Relaxed structures: Fddd SrN6(011) on P42/mnm MnF2(100)

1 cell of SrN6(011) on 3 of MnF2(100), with [100] along [01-1]; the film is strained by +0.3% and −4.9% in the plane and +4.5% along its normal. The learned potential PET-MAD placed the film on the substrate, for up to three pairs of terminations. DFT then relaxed up to 6 Å on each side of the interface, with the rest of the substrate held and the rest of the film rigid, and the same atoms of each slab alone.

The interface (48 F, 24 Mn, 60 N and 10 Sr atoms), relaxed in r2SCAN+rVV10:
142
Lattice="3.2897 4.8354 0 -6.5793 4.8354 0 0 0 53.76" pbc="T T F"
F 0 1.47 7.087
F -3.29 6.305 7.087
F 0 6.305 7.087
Mn -1.645 2.418 8.036
Mn 1.645 2.418 8.036
Mn -1.645 7.253 8.036
F -3.29 3.366 8.984
F 0 3.366 8.984
F -3.29 8.201 8.984
F -4.935 5.784 9.505
F -1.645 5.784 9.505
F 1.645 5.784 9.505
Mn 0 0 10.453
Mn -3.29 4.835 10.453
Mn 0 4.835 10.453
F -4.935 3.887 11.401
F -1.645 3.887 11.401
F 1.645 3.887 11.401
F 0 1.47 11.923
F -3.29 6.305 11.923
F 0 6.305 11.923
Mn -1.645 2.418 12.871
Mn 1.645 2.418 12.871
Mn -1.645 7.253 12.871
F -3.29 3.366 13.819
F 0 3.366 13.819
F -3.29 8.201 13.819
F -4.935 5.784 14.341
F -1.645 5.784 14.341
F 1.645 5.784 14.341
Mn 0 0 15.289
Mn -3.29 4.835 15.289
Mn 0 4.835 15.289
F -4.935 3.887 16.237
F -1.645 3.887 16.237
F 1.645 3.887 16.237
F 0 1.47 16.758
F -3.29 6.305 16.758
F 0 6.305 16.758
Mn -1.645 2.418 17.706
Mn 1.645 2.418 17.706
Mn -1.645 7.253 17.706
F -3.29 3.366 18.654
F 0 3.366 18.654
F -3.29 8.201 18.654
F -4.935 5.784 19.176
F -1.645 5.784 19.176
F 1.645 5.784 19.176
Mn 0 0 20.124
Mn -3.29 4.835 20.124
Mn 0 4.835 20.124
F -4.932 3.891 21.07
F -1.649 3.881 21.068
F 1.646 3.88 21.083
F 0.009 1.464 21.574
F -3.295 6.302 21.593
F -0.01 6.314 21.574
Mn -1.64 2.381 22.511
Mn -1.653 7.272 22.521
Mn -4.935 7.224 22.564
F -0.018 3.34 23.448
F -3.27 3.339 23.505
F -3.292 8.18 23.511
F -1.617 5.777 23.936
F -4.986 5.702 23.989
F 1.637 5.719 23.956
Mn -3.238 4.807 24.93
Mn -0.011 4.836 24.867
Mn -3.282 9.585 25.034
F 1.555 3.832 25.878
F -4.89 3.949 26.007
F -1.528 4.052 25.957
N -3.256 6.363 26.345
N -0.523 1.54 26.474
N -1.671 1.513 26.695
N 0.459 6.251 26.886
N -3.976 6.239 27.278
Sr 0.414 3.527 28.05
Sr -1.658 7.542 28.102
N -4.633 6.157 28.238
N 2.88 4.302 28.674
N -1.653 4.964 28.734
N -0.49 0.515 29.193
N -2.481 4.354 29.291
N -0.581 1.578 29.673
N -3.312 3.729 29.83
N -2.611 7.055 30.603
N 0.507 4.29 30.669
N -3.566 6.622 31.12
N 0.513 5.306 31.254
N -4.506 6.176 31.659
N 0.542 6.306 31.86
Sr -0.245 2.342 32.292
Sr -4.39 3.506 32.284
N -2.073 4.477 32.641
N 3.077 4.533 32.712
N 2.193 4.114 33.354
N -1.801 5.348 33.379
N 1.291 3.702 33.996
N -1.537 6.224 34.108
N -4.721 4.444 34.756
N -0.986 2.142 34.864
N -1.881 1.727 35.492
N -4.466 5.324 35.481
N 0.528 6.141 36.153
N -4.195 6.208 36.206
Sr 0.557 3.496 36.565
Sr -1.877 7.168 36.574
N 2.874 4.468 36.922
N -1.845 4.524 36.993
N -2.729 4.105 37.636
N -0.144 0.503 37.661
N -3.632 3.693 38.278
N 0.12 1.379 38.389
N 0.226 4.435 39.037
N -2.619 6.968 39.145
N 0.481 5.314 39.762
N -3.514 6.553 39.773
N -4.394 6.132 40.434
N 0.752 6.199 40.488
Sr -4.365 3.487 40.847
Sr -0.22 2.324 40.855
N -2.048 4.458 41.203
N -3.477 9.35 41.274
N 2.202 4.139 41.917
N -1.961 5.404 41.883
N 1.268 3.776 42.519
N -1.893 6.388 42.511
N -1.022 2.132 43.368
N -4.408 4.247 43.451
N -1.939 1.711 43.961
N -4.417 5.285 43.991
N 0.458 6.121 44.579
N -4.403 6.309 44.552
Sr 0.507 3.511 45.045
Sr -1.951 7.128 45.068
N -3.672 9.032 45.822
N -1.77 4.611 45.875
N -0.279 0.47 46.225
N -2.752 4.096 46.292
N -0.201 1.562 46.607
N -3.727 3.612 46.692

The strained slab of Fddd SrN6(011) alone (60 N and 10 Sr atoms), relaxed in r2SCAN+rVV10:
70
Lattice="3.2897 4.8354 0 -6.5793 4.8354 0 0 0 33.6" pbc="T T F"
N -0.919 2.26 6.691
N -4.461 4.313 6.748
N -1.882 1.77 7.11
N -4.372 5.401 7.14
N 0.431 6.087 7.542
N -4.258 6.51 7.546
Sr 0.61 3.559 8.313
Sr -1.848 7.188 8.311
N -1.78 4.571 8.81
N -3.516 9.207 8.82
N -0.202 0.559 9.387
N -2.711 4.185 9.403
N -0.195 1.594 9.938
N -3.662 3.808 9.974
N -2.625 6.917 10.836
N 0.57 4.311 10.887
N 0.568 5.347 11.43
N -3.556 6.554 11.444
N 0.587 6.37 11.998
N -4.461 6.176 12.082
Sr -0.232 2.334 12.52
Sr -4.377 3.497 12.512
N -2.06 4.468 12.868
N -3.489 9.36 12.939
N 2.206 4.106 13.582
N -1.788 5.339 13.607
N 1.304 3.693 14.224
N -1.524 6.216 14.336
N -4.708 4.436 14.984
N -0.973 2.133 15.091
N -1.868 1.718 15.72
N -4.453 5.315 15.708
N 0.541 6.133 16.381
N -4.182 6.2 16.434
Sr 0.57 3.488 16.793
Sr -1.864 7.16 16.801
N 2.887 4.459 17.15
N -1.832 4.515 17.221
N -0.131 0.495 17.888
N -2.716 4.097 17.863
N -3.619 3.684 18.506
N 0.133 1.371 18.617
N 0.239 4.426 19.265
N -2.606 6.96 19.373
N 0.494 5.306 19.99
N -3.5 6.545 20.001
N -4.381 6.124 20.662
N 0.765 6.191 20.715
Sr -0.207 2.316 21.082
Sr -4.351 3.479 21.074
N -2.035 4.45 21.431
N -3.464 9.341 21.502
N 2.215 4.131 22.145
N -1.947 5.396 22.11
N 1.281 3.767 22.746
N -1.88 6.379 22.739
N -1.009 2.124 23.596
N -4.395 4.238 23.678
N -1.926 1.702 24.188
N -4.404 5.277 24.218
N 0.471 6.112 24.807
N -4.39 6.301 24.78
Sr 0.52 3.503 25.273
Sr -1.938 7.119 25.296
N -3.659 9.023 26.05
N -1.757 4.603 26.102
N -0.266 0.462 26.453
N -2.739 4.088 26.519
N -0.188 1.553 26.835
N -3.714 3.604 26.919
